Relaxed crystal structures

KLiBeH4 (P63), relaxed in r2SCAN:
{"group": "P6_3", "cell": {"a": 4.904, "c": 8.306}, "sites": [["K", "2a", 0, 0, 0], ["Li", "2b", "1/3", "2/3", 0.2036], ["Be", "2b", "1/3", "2/3", 0.8056], ["H", "2b", "1/3", "2/3", 0.9804], ["H", "6c", 0.051, 0.6591, 0.7518]]}

Li4(BH4)Cl3 (P63mc), relaxed in r2SCAN:
{"group": "P6_3mc", "cell": {"a": 7.835, "c": 6.51}, "sites": [["Li", "2b", "1/3", "2/3", 0.99], ["Li", "6c", 0.8369, 0.1631, 0.0002], ["B", "2b", "1/3", "2/3", 0.3454], ["Cl", "6c", 0.8348, 0.1652, 0.3659], ["H", "2b", "1/3", "2/3", 0.5323], ["H", "6c", 0.2505, 0.7495, 0.2757]]}

Li4(BH4)I3 (P63mc), relaxed in r2SCAN:
{"group": "P6_3mc", "cell": {"a": 8.817, "c": 7.312}, "sites": [["Li", "2b", "1/3", "2/3", 0.044], ["Li", "6c", 0.8219, 0.1781, -0.0028], ["B", "2b", "1/3", "2/3", 0.3608], ["I", "6c", 0.8312, 0.1688, 0.3768], ["H", "2b", "1/3", "2/3", 0.5273], ["H", "6c", 0.2593, 0.7407, 0.2981]]}

Li4(BH4)Cl3 (P31c), relaxed in r2SCAN:
{"group": "P31c", "cell": {"a": 7.83, "c": 6.377}, "sites": [["Li", "2b", "1/3", "2/3", 0], ["Li", "6c", 0.1558, 0.3312, 0.4968], ["B", "2b", "1/3", "2/3", 0.6376], ["H", "2b", "1/3", "2/3", 0.4471], ["H", "6c", 0.1801, 0.5308, 0.7044], ["Cl", "6c", 0.1538, 0.8233, 0.1225]]}

Li4(BH4)Cl3 (P31c), relaxed in PBEsol:
{"group": "P31c", "cell": {"a": 7.791, "c": 6.286}, "sites": [["Li", "2b", "1/3", "2/3", 0], ["Li", "6c", 0.1597, 0.3339, 0.5002], ["B", "2b", "1/3", "2/3", 0.6342], ["H", "2b", "1/3", "2/3", 0.4392], ["H", "6c", 0.1707, 0.5406, 0.7013], ["Cl", "6c", 0.1572, 0.826, 0.1221]]}

Li2(BH4)Br (Pna21), relaxed in r2SCAN:
{"group": "Pna2_1", "cell": {"a": 7.27, "b": 8.117, "c": 6.69}, "sites": [["Li", "4a", 0.0921, 0.1131, 0.015], ["Li", "4a", 0.0943, 0.6308, 0.0094], ["B", "4a", 0.099, 0.1236, 0.4178], ["Br", "4a", 0.0736, 0.6319, 0.3943], ["H", "4a", 0.1306, 0.0162, 0.5402], ["H", "4a", 0.1437, 0.2542, 0.4929], ["H", "4a", 0.9381, 0.1246, 0.3679], ["H", "4a", 0.2, 1.0984, 0.2757]]}

Li4(BH4)Cl3 (Cc), relaxed in r2SCAN:
{"group": "Cc", "cell": {"a": 7.778, "b": 13.897, "c": 6.333, "beta": 90.75}, "sites": [["Li", "4a", -0.0007, 0.3247, 0.9716], ["Li", "4a", 0.5, 0.3378, -0.005], ["Li", "4a", 0.253, 0.0797, 0.004], ["Li", "4a", 0.7506, 0.0805, -0.0018], ["B", "4a", -0.0009, 0.3206, 0.3936], ["Cl", "4a", 0.5028, 0.3436, 0.3695], ["Cl", "4a", 0.2529, 0.0813, 0.3824], ["Cl", "4a", 0.7441, 0.082, 0.3783], ["H", "4a", 0.8839, 0.3027, 0.5157], ["H", "4a", 0.1332, 0.2968, 0.4801], ["H", "4a", 0.0001, 0.405, 0.3432], ["H", "4a", 0.9776, 0.2681, 0.2422]]}

Li4(BH4)Cl3 (Cmc21), relaxed in r2SCAN:
{"group": "Cmc2_1", "cell": {"a": 7.781, "b": 13.896, "c": 6.335}, "sites": [["Li", "4a", 0, 0.162, 0], ["Li", "4a", 0, 0.3243, 0.4755], ["Li", "8b", 0.2488, 0.42, 0.0063], ["B", "4a", 0, 0.3203, 0.9003], ["H", "4a", 0, 0.2675, 0.7476], ["H", "4a", 0, 0.4048, 0.8497], ["H", "8b", 0.1257, 0.2996, 0.0052], ["Cl", "4a", 0, 0.1559, 0.3743], ["Cl", "8b", 0.2453, 0.4183, 0.3858]]}

KLiF2 (Pnma), relaxed in r2SCAN:
{"group": "Pnma", "cell": {"a": 6.239, "b": 5.78, "c": 6.257}, "sites": [["K", "4c", 0.1791, 0.25, 0.3299], ["Li", "4c", 0.08, 0.25, 0.847], ["F", "4a", 0, 0, 0], ["F", "4c", 0.3846, 0.25, 0.8806]]}

Li4(BH4)Cl3 (P63cm), relaxed in r2SCAN:
{"group": "P6_3cm", "cell": {"a": 13.711, "c": 6.337}, "sites": [["Li", "6c", 0.1625, 0, 0.5], ["Li", "6c", 0.3287, 0, 0.9848], ["Li", "12d", 0.5026, 0.1685, 0.5193], ["B", "6c", 0.3246, 0, 0.4059], ["H", "6c", 0.271, 0, 0.2534], ["H", "6c", 0.4102, 0, 0.3569], ["H", "12d", 0.3437, 0.082, 0.5109], ["Cl", "6c", 0.1619, 0, 0.8736], ["Cl", "12d", 0.5017, 0.1677, 0.8997]]}

NH4LiCl2 (Pna21), relaxed in PBEsol:
{"group": "Pna2_1", "cell": {"a": 7.528, "b": 8.993, "c": 7.17}, "sites": [["Li", "4a", 0.0653, 0.1296, 0], ["N", "4a", 0.3953, 0.1206, 0.4981], ["Cl", "4a", 0.02, 0.0757, 0.3174], ["Cl", "4a", 0.3712, 0.1691, 0.9352], ["H", "4a", 0.2698, 0.0982, 0.4399], ["H", "4a", 0.4452, 0.2174, 0.4354], ["H", "4a", 0.3827, 0.1378, 0.6423], ["H", "4a", 0.4795, 0.0297, 0.4743]]}

LiBH4 (Cmc21), relaxed in PBEsol:
{"group": "Cmc2_1", "cell": {"a": 4.143, "b": 7.129, "c": 6.7}, "sites": [["Li", "4a", 0, 0.3639, 0], ["B", "4a", 0, 0.3194, 0.4372], ["H", "4a", 0, 0.4242, 0.2912], ["H", "4a", 0, 0.155, 0.3853], ["H", "8b", 0.2367, 0.3589, 0.5393]]}

Li4(BH4)Cl3 (Cc), relaxed in r2SCAN:
{"group": "Cc", "cell": {"a": 8.029, "b": 13.528, "c": 6.295, "beta": 91.58}, "sites": [["Li", "4a", 0, 0.0841, 0], ["Li", "4a", 0.0168, 0.4139, 0.4918], ["Li", "4a", 0.257, 0.157, 0.5212], ["Li", "4a", 0.2574, 0.3332, 0.9953], ["B", "4a", 0.2496, 0.1562, 0.1027], ["H", "4a", 0.1412, 0.2111, 0.0322], ["H", "4a", 0.1913, 0.1102, 0.2487], ["H", "4a", 0.278, 0.0961, 0.9647], ["H", "4a", 0.3735, 0.202, 0.1581], ["Cl", "4a", 0.0177, 0.4194, 0.1112], ["Cl", "4a", 0.2592, 0.3275, 0.6142], ["Cl", "4a", 0.4958, 0.4178, 0.1214]]}

Li4(BH4)Cl3 (Cc), relaxed in PBEsol:
{"group": "Cc", "cell": {"a": 8, "b": 13.442, "c": 6.208, "beta": 91.19}, "sites": [["Li", "4a", 0, 0.0838, 0], ["Li", "4a", 0.0163, 0.4128, 0.4914], ["Li", "4a", 0.2593, 0.1569, 0.5135], ["Li", "4a", 0.2577, 0.3319, 0.9964], ["B", "4a", 0.2499, 0.1557, 0.1043], ["H", "4a", 0.1346, 0.2123, 0.0549], ["H", "4a", 0.1997, 0.099, 0.2433], ["H", "4a", 0.2785, 0.1042, 0.9462], ["H", "4a", 0.3737, 0.2023, 0.1666], ["Cl", "4a", 0.0182, 0.42, 0.1075], ["Cl", "4a", 0.2586, 0.3269, 0.6125], ["Cl", "4a", 0.4972, 0.4164, 0.1176]]}
